Relaxed structures from a DFT study of N on O's site in amorphous In-Ga-Zn oxide (In:Ga:Zn = 2:1:2)

They can include metastable forms and reference structures, such as a clean host or a free molecule. Learned potentials proposed many of the starting structures, and made any amorphous part.

A periodic cell (Ga14In28NO90Zn28, charge +1), relaxed in r2SCAN:
161
Lattice="12.7584 0 0 0 12.7584 0 0 0 12.7584" pbc="T T T"
O 3.729 1.77 0.164
Zn 11.244 2.863 0.22
O 6.537 4.5 0.154
O 3.068 8.448 0.151
Zn 4.36 10.188 0.19
In 0.488 5.602 0.28
Zn 4.47 7.033 0.306
O 9.114 0.472 0.447
In 8.355 5.391 0.476
Ga 0.622 11.862 0.548
O 10.766 8.573 0.633
Zn 10.19 10.656 0.557
In 5.763 2.627 0.748
O 9.516 3.744 1.027
In 7.314 9.277 1.129
O 6.094 11.131 1.093
O 11.693 11.729 1.348
Zn 12.564 8.953 1.399
O 1.602 2.797 1.478
O 8.162 7.2 1.485
O 0.837 7.211 1.645
O 1.854 12.619 1.711
O 6.983 1.571 2.048
O 11.35 1.938 1.994
O 4.039 6.515 2.013
In 9.025 1.837 2.094
O 12.306 4.802 2.055
O 3.666 10.17 2.094
O 4.511 3.344 2.207
O 9.043 10.027 2.199
In 3.155 1.632 2.318
In 2.648 8.181 2.267
Ga 11.38 0.21 2.644
Zn 10.421 4.433 2.628
In 9.847 8.057 2.581
Zn 0.146 3.044 2.652
O 1.027 9.91 2.717
Ga 2.303 11.224 2.771
Ga 4.684 5.052 2.878
O 6.302 8.836 3.089
In 5.377 10.867 3.091
Zn 12.491 6.553 3.214
Zn 7.098 7.037 3.238
O 4.392 0.119 3.3
O 6.502 5.249 3.254
O 11.701 8.504 3.369
O 9.726 0.283 3.525
O 10.481 6.092 3.528
Zn 8.724 11.323 3.517
Zn 6.144 1.023 3.689
O 9.255 3.225 3.798
O 6.962 11.947 4.031
O 12.554 12.431 3.977
O 3.048 8.093 4.29
In 12.307 10.269 4.286
O 2.986 2.016 4.42
Zn 7.469 4.019 4.414
O 3.705 4.961 4.424
O 8.621 7.717 4.364
O 12.509 2.65 4.579
O 2.432 11.475 4.574
O 0.638 6.214 4.909
O 6.281 2.479 5.021
Zn 2.646 6.392 5.038
O 10.28 10.689 4.979
Ga 3.251 0.296 5.096
Zn 6.072 8.608 5.129
O 4.907 10.203 5.122
Ga 9.732 6.318 5.229
Ga 0.206 0.938 5.254
In 10.406 2.901 5.525
In 4.23 3.311 5.516
Zn 0.366 4.366 5.465
In 2.901 9.69 5.538
Zn 9.286 9.137 5.616
Zn 9.857 12.482 5.606
O 8.299 5.266 5.716
O 0.694 9.472 5.891
In 6.348 11.478 6.043
O 11.23 4.734 6.092
Zn 12.677 7.564 6.122
O 7.482 9.643 6.119
O 4.715 0.153 6.246
O 10.599 7.668 6.235
O 1.675 0.6 6.252
O 11.363 0.847 6.315
Zn 7.331 1.831 6.535
O 8.127 12.681 6.485
O 1.866 3.786 6.597
O 5.445 4.526 6.82
O 5.621 7.635 6.936
O 8.981 2.666 6.972
O 2.45 6.733 6.966
In 6.992 5.892 7.196
Zn 1.877 2.018 7.574
O 3.914 2.427 7.675
O 3.046 9.686 7.67
Ga 2.043 5.145 7.816
Ga 4.773 0.773 7.982
Zn 11.528 4.805 7.993
In 0.851 9.815 7.99
Ga 11.795 0.358 8.115
O 8.206 7.34 8.142
O 12.611 7.967 8.122
In 6.963 9.076 8.11
In 3.801 7.673 8.21
Zn 10.632 7.673 8.202
O 5.977 11.139 8.175
O 6.546 1.235 8.338
Ga 4.818 3.901 8.415
O 12.295 11.379 8.491
In 8.059 12.243 8.549
O 0.446 1.386 8.697
Zn 9.664 2.434 8.707
O 8.616 10.27 8.711
O 10.121 0.471 8.925
O 0.554 5.084 8.85
O 3.521 5.081 8.967
O 10.278 5.853 9.05
O 3.65 0.07 9.225
O 11.271 3.331 9.195
O 7.127 5.039 9.222
In 4.106 10.765 9.335
O 5.134 8.827 9.492
Zn 0.439 6.84 9.604
N 6.232 3.897 9.65
Ga 8.844 6.798 9.88
O 2.416 7.409 9.911
O 1.54 10.131 9.945
O 10.281 8.245 10.109
In 7.138 2.044 10.289
In 0.108 2.651 10.365
O 9.08 2.679 10.6
Zn 10.393 4.43 10.633
In 9.156 9.894 10.626
In 12.667 11.297 10.603
O 7.958 12.715 10.578
Zn 3.039 5.762 10.741
O 7.673 8.051 10.681
O 2.111 2.432 10.924
Ga 5.907 8.052 10.982
In 9.932 0.602 11.2
Zn 5.899 4.882 11.207
O 4.912 6.48 11.249
In 3.092 0.452 11.285
O 10.703 11.27 11.293
O 4.022 11.271 11.4
O 0.104 7.151 11.521
In 1.658 8.714 11.485
O 9.456 5.951 11.562
O 11.684 1.508 11.677
O 1.111 12.602 11.691
O 12.119 4.223 11.848
Zn 10.929 7.508 11.803
O 6.171 1.342 11.955
O 2.411 4.952 12.35
O 8.322 10.454 12.405
Ga 2.413 3.114 12.61
O 0.475 10.106 12.596
O 5.704 8.639 12.697
In 7.256 12.4 12.676

A periodic cell (Ga14In28NO90Zn28, charge +1), relaxed in HSE06:
161
Lattice="12.7584 0 0 0 12.7584 0 0 0 12.7584" pbc="T T T"
O 3.735 1.748 0.141
O 6.583 4.478 0.116
Zn 11.242 2.857 0.226
O 3.058 8.457 0.162
Zn 4.356 10.196 0.188
In 0.499 5.592 0.287
Zn 4.47 7.061 0.309
O 9.083 0.496 0.446
In 8.37 5.389 0.465
Ga 0.616 11.846 0.543
O 10.772 8.564 0.639
Zn 10.199 10.627 0.554
In 5.784 2.637 0.748
O 9.524 3.761 1.041
In 7.307 9.28 1.128
O 6.102 11.137 1.091
O 11.685 11.734 1.339
Zn 12.574 8.938 1.413
O 1.611 2.758 1.481
O 8.172 7.195 1.468
O 0.851 7.201 1.653
O 1.857 12.599 1.692
O 11.344 1.936 1.998
O 4.047 6.534 2.017
O 6.994 1.68 2.111
In 9.029 1.855 2.096
O 4.475 3.378 2.128
O 12.324 4.801 2.065
O 3.668 10.171 2.099
O 9.031 10.012 2.191
In 3.18 1.628 2.303
In 2.653 8.181 2.279
Ga 11.371 0.207 2.635
Zn 0.156 3.034 2.648
Zn 10.438 4.434 2.641
In 9.847 8.057 2.573
O 1.029 9.912 2.735
Ga 2.303 11.222 2.768
Ga 4.672 5.054 2.868
O 6.297 8.839 3.079
In 5.375 10.871 3.085
Zn 12.498 6.551 3.225
Zn 7.095 7.033 3.199
O 4.404 0.123 3.275
O 6.485 5.247 3.253
O 11.692 8.51 3.369
O 9.719 0.284 3.508
O 10.476 6.102 3.533
Zn 8.721 11.328 3.493
Zn 6.147 1.031 3.704
O 9.273 3.232 3.811
O 6.954 11.943 4.027
O 12.539 12.426 3.97
O 8.61 7.727 4.341
O 3.023 8.113 4.304
In 12.304 10.27 4.279
O 3.05 2.025 4.406
Zn 7.471 4.025 4.409
O 3.709 4.961 4.418
O 12.512 2.646 4.578
O 2.454 11.489 4.564
O 0.645 6.225 4.925
O 10.281 10.692 4.96
Ga 3.265 0.311 5.088
O 6.284 2.491 5.05
Zn 2.659 6.401 5.057
Zn 6.073 8.622 5.125
O 4.907 10.209 5.116
Ga 0.193 0.933 5.242
Ga 9.695 6.342 5.213
In 10.417 2.912 5.525
In 4.245 3.331 5.522
Zn 0.369 4.37 5.479
In 2.9 9.715 5.538
Zn 9.286 9.145 5.597
Zn 9.859 12.482 5.596
O 8.276 5.291 5.726
O 0.692 9.501 5.89
In 6.352 11.475 6.033
O 11.249 4.71 6.109
Zn 12.656 7.582 6.108
O 7.483 9.647 6.116
O 4.72 0.134 6.243
O 1.678 0.621 6.216
O 10.573 7.668 6.234
O 11.364 0.838 6.309
Zn 7.35 1.825 6.548
O 8.126 12.664 6.489
O 1.871 3.798 6.602
O 5.408 4.558 6.848
O 5.622 7.648 6.95
O 9.008 2.648 6.965
O 2.518 6.71 6.995
In 6.977 5.884 7.223
Zn 1.87 2.026 7.549
O 3.926 2.413 7.644
O 3.038 9.721 7.68
Ga 2.057 5.138 7.835
Ga 4.782 0.775 7.967
Zn 11.528 4.807 8.008
In 0.834 9.834 7.98
Ga 11.792 0.364 8.111
O 12.611 7.986 8.099
In 6.964 9.073 8.091
O 8.164 7.329 8.178
In 3.799 7.732 8.212
Zn 10.645 7.671 8.205
O 5.986 11.131 8.158
O 6.553 1.218 8.344
Ga 4.801 3.879 8.425
O 12.303 11.398 8.492
In 8.069 12.241 8.546
O 0.429 1.413 8.675
Zn 9.675 2.435 8.714
O 8.588 10.268 8.73
O 0.545 5.13 8.823
O 10.12 0.466 8.924
O 3.468 4.963 9.032
O 10.275 5.872 9.049
O 3.686 0.074 9.235
O 11.274 3.342 9.226
O 7.118 4.975 9.217
In 4.172 10.791 9.327
O 5.154 8.841 9.494
N 6.222 3.87 9.643
Zn 0.472 6.873 9.586
Ga 8.861 6.819 9.894
O 2.447 7.411 9.916
O 1.429 10.058 9.954
O 10.278 8.261 10.115
In 7.124 2.034 10.296
In 0.088 2.615 10.382
O 9.061 2.648 10.591
Zn 10.416 4.447 10.64
In 9.136 9.889 10.63
In 12.627 11.263 10.607
O 7.95 12.698 10.57
O 7.683 8.035 10.724
Zn 3.046 5.758 10.754
O 2.071 2.396 10.951
Ga 5.915 8.053 10.983
In 9.908 0.602 11.202
Zn 5.923 4.896 11.185
In 3.056 0.435 11.28
O 4.925 6.483 11.256
O 10.678 11.264 11.288
O 3.983 11.255 11.38
O 0.121 7.139 11.524
In 1.653 8.704 11.502
O 9.469 5.952 11.564
O 11.655 1.497 11.678
O 1.087 12.562 11.671
Zn 10.95 7.516 11.798
O 12.129 4.212 11.867
O 6.208 1.339 11.984
O 2.401 4.93 12.357
O 8.317 10.447 12.406
Ga 2.42 3.095 12.618
O 0.471 10.09 12.615
O 5.704 8.656 12.689
In 7.264 12.382 12.658

A periodic cell (Ga14In28NO90Zn28, net moment 1 μB), relaxed in r2SCAN:
161
Lattice="12.7584 0 0 0 12.7584 0 0 0 12.7584" pbc="T T T"
O 3.695 1.761 0.063
O 3.158 8.368 0.117
Zn 11.234 2.95 0.239
Zn 4.554 6.899 0.214
Zn 4.416 10.096 0.153
In 0.596 5.654 0.32
In 8.387 5.393 0.425
O 9.069 0.438 0.523
Ga 0.576 11.846 0.463
Zn 10.201 10.58 0.595
In 5.82 2.661 0.682
O 10.816 8.566 0.698
O 9.576 3.8 1.06
O 6.101 10.963 1.129
In 7.324 9.142 1.194
O 11.691 11.698 1.349
O 1.595 2.793 1.439
Zn 12.615 8.939 1.436
O 8.212 7.142 1.544
O 1.863 12.593 1.587
O 0.922 7.221 1.696
O 11.357 1.941 1.987
O 4.124 6.491 1.966
In 9.043 1.869 2.111
O 4.465 3.394 2.055
O 12.343 4.836 2.08
O 3.661 10.148 2.064
In 3.183 1.642 2.238
O 7.013 1.928 2.225
In 2.762 8.147 2.249
O 9.037 9.974 2.246
Ga 11.368 0.206 2.607
Zn 0.157 3.053 2.641
In 9.887 8.024 2.637
Zn 10.451 4.458 2.69
O 1.025 9.924 2.732
Ga 2.293 11.229 2.699
Ga 4.728 5.025 2.859
O 6.278 8.753 3.127
In 5.358 10.829 3.102
O 4.412 0.132 3.217
O 6.55 5.194 3.207
Zn 12.525 6.565 3.241
Zn 7.148 6.976 3.309
O 11.736 8.488 3.416
O 9.716 0.263 3.496
Zn 8.71 11.303 3.515
O 10.522 6.089 3.625
Zn 6.139 1.039 3.672
O 9.313 3.222 3.851
O 12.548 12.461 3.95
O 6.944 11.956 3.996
O 3.078 8.082 4.287
In 12.311 10.296 4.273
O 3.05 2.053 4.369
Zn 7.501 3.976 4.38
O 8.643 7.707 4.409
O 3.855 5 4.48
O 2.466 11.496 4.503
O 12.484 2.698 4.582
O 0.666 6.233 4.933
Ga 3.228 0.331 5.043
Zn 2.674 6.379 5.045
O 10.291 10.693 4.976
O 6.276 2.48 5.053
O 4.916 10.188 5.121
Ga 0.149 0.973 5.228
Zn 6.078 8.578 5.153
Ga 9.74 6.334 5.326
Zn 0.302 4.407 5.47
In 2.903 9.71 5.507
Zn 9.839 12.496 5.543
In 10.371 2.921 5.625
In 4.285 3.315 5.558
O 8.274 5.259 5.723
Zn 9.308 9.139 5.663
O 0.727 9.531 5.867
In 6.354 11.489 6.028
Zn 12.68 7.601 6.117
O 7.487 9.672 6.076
O 4.671 0.103 6.212
O 1.64 0.629 6.191
O 11.185 4.772 6.166
O 11.301 0.88 6.284
O 10.644 7.718 6.281
O 8.124 12.729 6.436
Zn 7.321 1.895 6.588
O 1.822 3.86 6.567
O 5.652 7.595 6.943
O 2.479 6.759 6.962
O 8.95 2.735 7.086
O 5.556 4.345 7.06
In 7.004 5.858 7.266
Zn 1.775 2.086 7.479
O 3.793 2.375 7.566
O 3.081 9.724 7.663
Ga 1.985 5.195 7.812
Ga 4.697 0.767 7.924
O 8.362 7.404 7.927
In 0.882 9.891 7.955
Ga 11.708 0.398 8.11
Zn 11.43 4.92 8.055
O 12.703 8.018 8.076
In 7.056 9.069 8.09
In 3.825 7.699 8.203
O 6.044 11.092 8.157
O 6.487 1.163 8.292
Zn 10.694 8.019 8.308
O 0.251 1.619 8.549
Ga 4.664 3.75 8.543
O 12.287 11.447 8.452
In 8.136 12.247 8.486
O 8.761 10.281 8.584
O 0.491 5.132 8.849
O 10.062 0.546 8.948
Zn 9.47 2.576 8.899
O 3.452 5.057 8.943
O 3.684 0.042 9.246
O 10.467 6.226 9.179
In 4.209 10.755 9.329
O 11.039 3.565 9.404
O 7.343 5.385 9.377
O 5.182 8.811 9.479
Zn 0.48 6.921 9.593
Ga 8.682 6.632 9.7
O 2.481 7.408 9.915
O 1.436 10.082 9.939
N 5.422 3.221 10.147
O 10.84 8.862 10.149
In 12.752 2.694 10.339
In 6.78 1.614 10.391
O 7.771 8.173 10.411
O 8.648 2.417 10.623
In 9.147 9.994 10.573
In 12.452 11.044 10.581
O 7.865 12.411 10.575
Zn 3.16 5.763 10.735
Zn 10.774 4.949 10.762
O 1.978 2.393 10.9
Zn 6.248 4.814 10.852
Ga 6.022 7.983 10.914
In 9.804 0.658 11.241
O 5.075 6.385 11.164
In 2.945 0.385 11.27
O 3.919 11.181 11.392
O 10.601 11.406 11.393
O 0.158 7.159 11.538
In 1.728 8.723 11.483
O 9.472 6.171 11.564
O 0.94 12.529 11.559
O 11.542 1.635 11.661
Zn 10.989 7.735 11.727
O 12.225 4.293 11.913
O 6.144 1.019 12.245
O 2.476 4.954 12.33
Ga 2.406 3.113 12.547
O 8.36 10.279 12.453
O 5.801 8.532 12.637
O 0.478 10.052 12.603
O 6.652 4.446 12.706
In 7.328 12.168 12.739

A periodic cell (Ga14In28NO90Zn28, net moment 1 μB), relaxed in HSE06:
161
Lattice="12.7584 0 0 0 12.7584 0 0 0 12.7584" pbc="T T T"
O 3.701 1.754 0.061
O 3.14 8.388 0.126
Zn 11.224 2.936 0.233
Zn 4.547 6.938 0.228
Zn 4.408 10.11 0.154
In 0.588 5.647 0.32
In 8.402 5.391 0.414
O 9.058 0.451 0.514
Ga 0.591 11.836 0.486
Zn 10.209 10.569 0.581
In 5.849 2.672 0.695
O 10.817 8.565 0.7
O 9.571 3.801 1.065
O 6.108 10.977 1.126
In 7.322 9.157 1.18
O 11.688 11.711 1.336
Zn 12.62 8.934 1.441
O 1.619 2.77 1.46
O 8.216 7.147 1.515
O 1.869 12.585 1.605
O 0.926 7.216 1.694
O 11.351 1.939 1.988
O 4.474 3.401 2.034
O 4.114 6.499 1.974
In 9.047 1.872 2.11
O 12.355 4.831 2.081
O 3.663 10.146 2.076
In 3.212 1.639 2.237
O 7.026 1.934 2.233
O 9.026 9.968 2.233
In 2.756 8.148 2.257
Ga 11.361 0.203 2.603
Zn 0.165 3.043 2.634
In 9.883 8.032 2.624
Zn 10.463 4.453 2.688
O 1.019 9.938 2.742
Ga 2.3 11.227 2.714
Ga 4.716 5.027 2.858
O 6.28 8.762 3.114
In 5.361 10.832 3.097
O 4.424 0.13 3.203
O 6.531 5.202 3.222
Zn 12.527 6.565 3.245
Zn 7.146 6.981 3.264
O 11.727 8.496 3.409
O 9.712 0.263 3.486
Zn 8.709 11.303 3.501
O 10.51 6.097 3.607
Zn 6.147 1.039 3.677
O 9.32 3.224 3.852
O 6.939 11.946 4
O 12.529 12.451 3.951
O 3.046 8.101 4.294
In 12.307 10.291 4.273
O 3.11 2.055 4.369
Zn 7.506 3.992 4.388
O 8.636 7.712 4.382
O 3.841 4.989 4.474
O 2.484 11.507 4.51
O 12.487 2.688 4.577
O 0.666 6.241 4.942
Ga 3.243 0.341 5.049
O 10.288 10.69 4.963
O 6.292 2.483 5.067
Zn 2.68 6.388 5.059
O 4.911 10.193 5.115
Ga 0.143 0.966 5.217
Zn 6.082 8.598 5.151
Ga 9.72 6.344 5.299
Zn 0.304 4.407 5.476
In 2.899 9.726 5.512
Zn 9.843 12.49 5.544
In 10.382 2.921 5.61
In 4.319 3.325 5.553
Zn 9.302 9.136 5.646
O 8.263 5.283 5.737
O 0.723 9.555 5.871
In 6.352 11.483 6.026
Zn 12.661 7.615 6.109
O 7.484 9.675 6.081
O 4.68 0.095 6.218
O 1.642 0.649 6.166
O 11.191 4.75 6.157
O 11.308 0.872 6.283
O 10.626 7.707 6.263
O 8.123 12.704 6.446
Zn 7.344 1.873 6.593
O 1.805 3.864 6.588
O 2.527 6.743 6.984
O 5.652 7.613 6.963
O 8.978 2.713 7.067
O 5.534 4.388 7.062
In 7.001 5.879 7.281
Zn 1.777 2.088 7.469
O 3.814 2.373 7.543
O 3.063 9.745 7.67
Ga 1.986 5.196 7.826
Ga 4.713 0.773 7.923
O 8.353 7.427 7.943
Zn 11.436 4.901 8.047
In 0.863 9.894 7.959
Ga 11.713 0.4 8.107
O 12.679 8.038 8.064
In 7.048 9.076 8.085
O 6.034 11.088 8.146
In 3.816 7.745 8.209
O 6.501 1.155 8.301
Zn 10.665 7.972 8.297
Ga 4.654 3.752 8.53
O 12.307 11.461 8.467
In 8.131 12.247 8.495
O 0.267 1.597 8.563
O 8.72 10.29 8.614
O 0.477 5.18 8.826
O 10.066 0.527 8.939
Zn 9.502 2.557 8.887
O 3.402 4.981 8.99
O 10.431 6.178 9.158
O 3.71 0.055 9.255
In 4.237 10.777 9.33
O 11.077 3.535 9.396
O 7.333 5.403 9.372
O 5.178 8.826 9.485
Zn 0.482 6.951 9.582
Ga 8.675 6.635 9.711
O 2.487 7.414 9.918
O 1.377 10.04 9.95
N 5.456 3.221 10.113
O 10.754 8.78 10.142
In 6.803 1.626 10.396
In 12.75 2.652 10.357
O 7.756 8.154 10.44
O 8.67 2.398 10.606
In 9.14 9.969 10.577
In 12.482 11.102 10.592
O 7.858 12.426 10.576
Zn 10.786 4.93 10.739
Zn 3.152 5.763 10.745
O 1.962 2.375 10.929
Zn 6.244 4.828 10.856
Ga 6.008 7.984 10.916
In 9.798 0.64 11.235
O 5.063 6.392 11.182
In 2.959 0.393 11.275
O 3.92 11.193 11.379
O 10.609 11.386 11.362
O 0.157 7.152 11.544
In 1.707 8.713 11.496
O 9.481 6.145 11.563
O 0.968 12.523 11.585
O 11.529 1.61 11.66
Zn 10.976 7.713 11.735
O 12.221 4.279 11.921
O 6.168 1.049 12.249
O 2.452 4.941 12.339
O 8.358 10.297 12.444
Ga 2.407 3.103 12.564
O 5.795 8.552 12.634
O 0.485 10.056 12.615
O 6.68 4.437 12.699
In 7.327 12.18 12.733

A periodic cell (Ga14In28NO90Zn28, charge -1), relaxed in r2SCAN:
161
Lattice="12.7584 0 0 0 12.7584 0 0 0 12.7584" pbc="T T T"
O 3.684 1.733 0.111
O 3.166 8.376 0.118
Zn 4.425 10.097 0.143
Zn 11.216 2.926 0.224
Zn 4.553 6.884 0.21
In 0.591 5.644 0.31
In 8.372 5.39 0.41
O 9.078 0.419 0.525
Ga 0.611 11.856 0.497
In 5.775 2.661 0.615
Zn 10.214 10.59 0.58
O 10.827 8.576 0.697
O 9.569 3.793 1.049
O 6.111 10.963 1.125
In 7.333 9.149 1.18
O 11.702 11.704 1.346
O 1.606 2.827 1.441
Zn 12.625 8.947 1.437
O 8.218 7.147 1.536
O 0.928 7.221 1.686
O 1.847 12.617 1.659
O 11.35 1.94 1.981
O 4.463 3.409 2.039
O 4.129 6.492 1.97
In 9.014 1.865 2.095
O 12.334 4.842 2.071
O 3.661 10.16 2.065
O 6.981 1.924 2.181
In 2.768 8.152 2.243
O 9.041 9.979 2.245
In 3.18 1.663 2.265
Ga 11.357 0.206 2.606
Zn 0.15 3.053 2.621
In 9.889 8.03 2.627
Zn 10.442 4.456 2.675
O 1.03 9.928 2.747
Ga 2.303 11.234 2.735
Ga 4.737 5.022 2.864
O 6.281 8.759 3.125
In 5.365 10.828 3.101
O 4.402 0.126 3.237
O 6.558 5.203 3.209
Zn 12.523 6.566 3.229
Zn 7.148 6.987 3.299
O 11.739 8.489 3.406
O 9.706 0.267 3.494
Zn 8.702 11.307 3.51
O 10.516 6.085 3.615
Zn 6.133 1.051 3.654
O 9.306 3.22 3.839
O 6.94 11.962 3.997
O 12.531 12.455 3.955
O 3.076 8.085 4.282
In 12.309 10.289 4.285
O 3.083 2.071 4.392
Zn 7.501 3.985 4.385
O 8.646 7.715 4.4
O 3.886 5.009 4.502
O 2.467 11.494 4.538
O 12.485 2.693 4.564
O 0.667 6.223 4.912
O 6.284 2.484 5.039
Zn 2.675 6.377 5.033
O 10.289 10.693 4.984
Ga 3.24 0.339 5.054
O 4.916 10.184 5.123
Ga 0.146 0.974 5.221
Zn 6.077 8.572 5.162
Ga 9.736 6.343 5.313
Zn 0.309 4.396 5.457
In 2.905 9.697 5.527
In 10.362 2.92 5.616
In 4.308 3.332 5.613
Zn 9.824 12.494 5.551
O 8.284 5.262 5.726
Zn 9.304 9.139 5.671
O 0.721 9.52 5.879
In 6.348 11.493 6.035
Zn 12.704 7.582 6.129
O 7.481 9.67 6.073
O 4.673 0.112 6.232
O 1.637 0.647 6.184
O 11.203 4.753 6.165
O 11.298 0.882 6.278
O 10.66 7.712 6.257
O 8.112 12.738 6.437
Zn 7.299 1.915 6.601
O 1.828 3.866 6.557
O 2.428 6.798 6.938
O 5.662 7.571 6.944
O 8.947 2.737 7.081
O 5.614 4.278 7.115
In 7.021 5.838 7.294
Zn 1.788 2.091 7.488
O 3.787 2.396 7.589
O 3.071 9.691 7.672
Ga 2.006 5.206 7.792
Ga 4.682 0.789 7.947
O 8.397 7.421 7.911
In 0.878 9.863 7.974
Ga 11.711 0.403 8.102
Zn 11.455 4.891 8.054
O 12.682 8.002 8.09
In 7.063 9.066 8.098
In 3.829 7.633 8.218
O 6.034 11.071 8.159
O 6.483 1.154 8.297
Zn 10.661 7.983 8.286
O 0.26 1.615 8.55
O 12.322 11.462 8.463
In 8.097 12.273 8.499
O 8.758 10.312 8.554
Ga 4.714 3.73 8.655
O 0.523 5.111 8.848
O 3.539 5.177 8.847
O 10.067 0.545 8.933
Zn 9.475 2.565 8.893
O 3.637 0.012 9.212
O 10.466 6.181 9.163
In 4.197 10.734 9.321
O 11.055 3.541 9.401
O 7.355 5.423 9.395
O 5.162 8.789 9.475
Zn 0.474 6.898 9.602
Ga 8.694 6.657 9.706
O 2.461 7.388 9.934
O 1.447 10.08 9.953
O 10.743 8.784 10.127
In -0.001 2.681 10.35
N 5.175 3.172 10.33
In 6.725 1.78 10.379
O 7.751 8.203 10.379
In 9.149 10.033 10.546
O 8.667 2.411 10.621
In 12.529 11.143 10.597
O 7.903 12.395 10.58
Zn 3.197 5.714 10.703
Zn 6.207 4.739 10.812
Zn 10.756 4.933 10.752
O 1.969 2.39 10.916
Ga 6.016 7.966 10.907
In 9.79 0.648 11.228
O 5.075 6.378 11.169
In 3.024 0.427 11.251
O 3.963 11.198 11.383
O 10.646 11.396 11.374
O 0.136 7.156 11.544
In 1.717 8.702 11.491
O 9.472 6.176 11.564
O 1.015 12.552 11.605
O 11.546 1.601 11.658
Zn 10.962 7.733 11.729
O 12.205 4.282 11.912
O 6.148 1.005 12.21
O 2.469 4.959 12.312
O 8.383 10.282 12.447
Ga 2.441 3.118 12.542
O 5.809 8.529 12.633
O 0.511 10.068 12.621
O 6.647 4.452 12.7
In 7.324 12.17 12.703

A periodic cell (Ga14In28NO90Zn28, charge -1), relaxed in HSE06:
161
Lattice="12.7584 0 0 0 12.7584 0 0 0 12.7584" pbc="T T T"
O 3.692 1.723 0.105
O 3.15 8.394 0.13
Zn 4.418 10.113 0.145
Zn 11.209 2.914 0.22
Zn 4.549 6.924 0.226
In 0.587 5.637 0.308
In 8.384 5.387 0.401
O 9.07 0.435 0.517
Ga 0.62 11.843 0.511
In 5.8 2.667 0.625
Zn 10.22 10.581 0.568
O 10.826 8.575 0.7
O 9.564 3.796 1.054
O 6.118 10.978 1.125
In 7.329 9.165 1.169
O 11.699 11.715 1.335
Zn 12.628 8.941 1.444
O 1.63 2.802 1.457
O 8.22 7.15 1.509
O 0.932 7.216 1.684
O 1.852 12.604 1.667
O 11.346 1.938 1.982
O 4.47 3.413 2.018
O 4.118 6.497 1.979
In 9.018 1.87 2.094
O 12.346 4.837 2.071
O 3.662 10.159 2.077
O 6.994 1.931 2.19
O 9.029 9.973 2.234
In 3.207 1.657 2.262
In 2.762 8.154 2.25
Ga 11.351 0.204 2.6
Zn 0.16 3.044 2.613
In 9.884 8.038 2.614
Zn 10.455 4.45 2.675
Ga 2.307 11.231 2.748
O 1.024 9.94 2.76
Ga 4.724 5.021 2.864
O 6.28 8.767 3.115
In 5.366 10.829 3.098
O 4.411 0.123 3.225
O 6.538 5.21 3.227
Zn 12.522 6.565 3.232
Zn 7.144 6.991 3.256
O 11.728 8.497 3.399
O 9.701 0.267 3.484
Zn 8.699 11.309 3.497
O 10.504 6.093 3.599
Zn 6.141 1.05 3.658
O 9.314 3.221 3.842
O 6.933 11.95 4.004
O 12.513 12.446 3.955
O 3.048 8.105 4.287
In 12.305 10.285 4.284
O 3.14 2.071 4.39
Zn 7.505 3.997 4.394
O 8.637 7.722 4.374
O 3.872 4.997 4.497
O 2.485 11.502 4.545
O 12.491 2.684 4.557
O 0.666 6.23 4.918
Zn 2.679 6.387 5.041
O 10.286 10.692 4.971
Ga 3.255 0.347 5.059
O 6.299 2.485 5.052
O 4.911 10.189 5.121
Ga 0.141 0.967 5.21
Zn 6.079 8.59 5.164
Ga 9.713 6.359 5.285
Zn 0.315 4.395 5.463
In 2.901 9.71 5.534
In 10.374 2.923 5.605
In 4.338 3.34 5.609
Zn 9.829 12.491 5.553
O 8.278 5.284 5.739
Zn 9.297 9.141 5.654
O 0.716 9.542 5.883
In 6.345 11.486 6.037
Zn 12.687 7.595 6.122
O 7.478 9.672 6.081
O 4.68 0.105 6.24
O 1.64 0.667 6.158
O 11.22 4.724 6.167
O 10.642 7.704 6.241
O 11.306 0.876 6.276
O 8.112 12.713 6.448
Zn 7.32 1.89 6.604
O 1.82 3.875 6.575
O 2.457 6.8 6.951
O 5.663 7.582 6.965
O 8.972 2.715 7.062
O 5.604 4.311 7.11
In 7.019 5.855 7.308
Zn 1.79 2.096 7.475
O 3.805 2.4 7.572
O 3.055 9.707 7.681
Ga 2.015 5.215 7.799
Ga 4.693 0.8 7.947
O 8.389 7.436 7.928
In 0.863 9.866 7.977
Ga 11.719 0.404 8.099
Zn 11.471 4.879 8.055
O 12.661 8.018 8.08
In 7.059 9.069 8.097
In 3.822 7.661 8.227
O 6.028 11.061 8.151
O 6.492 1.143 8.304
Zn 10.639 7.944 8.277
O 12.34 11.473 8.471
In 8.096 12.273 8.509
O 0.273 1.601 8.56
Ga 4.717 3.737 8.644
O 8.725 10.319 8.581
O 0.525 5.149 8.834
O 10.074 0.528 8.924
Zn 9.505 2.548 8.879
O 3.529 5.16 8.864
O 10.437 6.144 9.15
O 3.66 0.019 9.219
In 4.224 10.751 9.316
O 11.086 3.519 9.398
O 7.341 5.447 9.395
O 5.154 8.797 9.48
Zn 0.483 6.924 9.592
Ga 8.689 6.664 9.72
O 2.467 7.395 9.944
O 1.379 10.036 9.965
O 10.666 8.72 10.127
N 5.196 3.17 10.305
In 6.734 1.791 10.38
In 12.753 2.644 10.365
O 7.735 8.193 10.399
O 8.675 2.391 10.596
In 9.138 10.015 10.551
In 12.537 11.174 10.602
O 7.898 12.404 10.581
Zn 10.767 4.918 10.736
Zn 3.198 5.713 10.712
Zn 6.199 4.746 10.817
O 1.954 2.37 10.941
Ga 6.003 7.967 10.909
In 9.78 0.634 11.22
O 5.068 6.385 11.193
In 3.025 0.427 11.251
O 10.647 11.379 11.348
O 3.956 11.203 11.368
O 0.136 7.15 11.55
In 1.702 8.695 11.506
O 9.477 6.154 11.564
O 1.029 12.538 11.619
O 11.528 1.583 11.653
Zn 10.956 7.716 11.737
O 12.202 4.27 11.92
O 6.178 1.03 12.217
O 2.447 4.942 12.314
O 8.379 10.296 12.442
Ga 2.444 3.105 12.554
O 5.803 8.55 12.63
O 0.516 10.066 12.635
O 6.674 4.442 12.698
In 7.326 12.182 12.701
